Relaxed structures: Pnma Pt3Ge2(001) on P63/mmc Li3P(10-10)

1 cell of Pt3Ge2(001) on 3 of Li3P(10-10), with [010] along [0001]; the film is strained by +3.1% and −0.5% in the plane and −1.6% along its normal. The learned potential PET-MAD placed the film on the substrate, for up to three pairs of terminations. DFT then relaxed up to 6 Å on each side of the interface, with the rest of the substrate held and the rest of the film rigid, and the same atoms of each slab alone.

The strained slab of Pnma Pt3Ge2(001) alone (32 Ge and 48 Pt atoms), relaxed in r2SCAN+rVV10:
80
Lattice="0 7.5338 0 -12.6631 0 0 0 0 28" pbc="T T F"
Ge -11.855 1.602 6.505
Ge -11.85 5.035 6.505
Pt -11.566 7.087 7.907
Pt -9.948 1.81 8.246
Pt -9.95 4.83 8.25
Pt -1.195 5.641 8.249
Pt -1.193 1.001 8.254
Pt -12.327 3.32 8.312
Ge -2.166 3.32 8.312
Ge -8.964 7.087 8.301
Ge -2.714 7.088 9.611
Ge -8.507 3.32 9.658
Pt -5.226 7.089 9.748
Pt -7.604 0.983 9.838
Ge -11.885 1.303 9.839
Pt -3.596 1.896 9.755
Pt -3.595 4.747 9.753
Ge -11.896 5.337 9.837
Pt -7.603 5.661 9.834
Pt -5.974 3.323 9.975
Pt -12.397 3.317 11.328
Ge -5.544 1.32 11.392
Ge -5.545 5.328 11.392
Pt -1.317 0.967 11.468
Pt -9.918 1.89 11.495
Ge -2.34 3.325 11.47
Pt -9.913 4.743 11.48
Pt -1.312 5.675 11.473
Ge -8.899 7.084 11.51
Pt -11.513 7.083 11.6
Pt -6.043 3.327 12.943
Pt -7.612 0.99 13.149
Ge -8.637 3.325 13.131
Ge -11.977 1.62 13.156
Pt -3.587 1.908 13.165
Pt -3.59 4.776 13.158
Ge -11.956 4.999 13.155
Pt -7.605 5.64 13.152
Ge -2.551 7.096 13.167
Pt -5.152 7.092 13.346
Pt -11.482 7.091 14.655
Pt -1.279 0.992 14.846
Ge -5.646 1.62 14.844
Pt -9.918 1.907 14.832
Pt -9.921 4.775 14.843
Ge -5.625 4.999 14.843
Pt -1.274 5.641 14.838
Ge -8.881 7.094 14.831
Ge -2.304 3.325 14.87
Pt -12.373 3.328 15.064
Pt -5.132 7.083 16.344
Pt -7.64 0.98 16.519
Pt -3.583 1.894 16.509
Ge -8.676 3.326 16.525
Pt -3.579 4.735 16.523
Pt -7.636 5.664 16.519
Ge -2.536 7.081 16.513
Ge -11.95 1.333 16.612
Ge -11.945 5.314 16.616
Pt -6.088 3.319 16.683
Ge -5.579 1.286 18.13
Pt -12.331 3.321 18.099
Ge -5.582 5.351 18.133
Pt -9.946 1.898 18.24
Pt -9.943 4.744 18.243
Pt -11.541 7.09 18.233
Pt -1.281 0.956 18.255
Ge -2.176 3.32 18.295
Pt -1.277 5.684 18.259
Ge -9.003 7.088 18.31
Pt -7.541 1.022 19.733
Pt -3.648 1.848 19.681
Ge -8.557 3.322 19.719
Pt -6.03 3.321 19.721
Pt -3.647 4.791 19.68
Pt -7.541 5.623 19.74
Ge -2.591 7.085 19.901
Pt -5.131 7.086 20.027
Ge -5.575 1.546 21.414
Ge -5.574 5.095 21.417
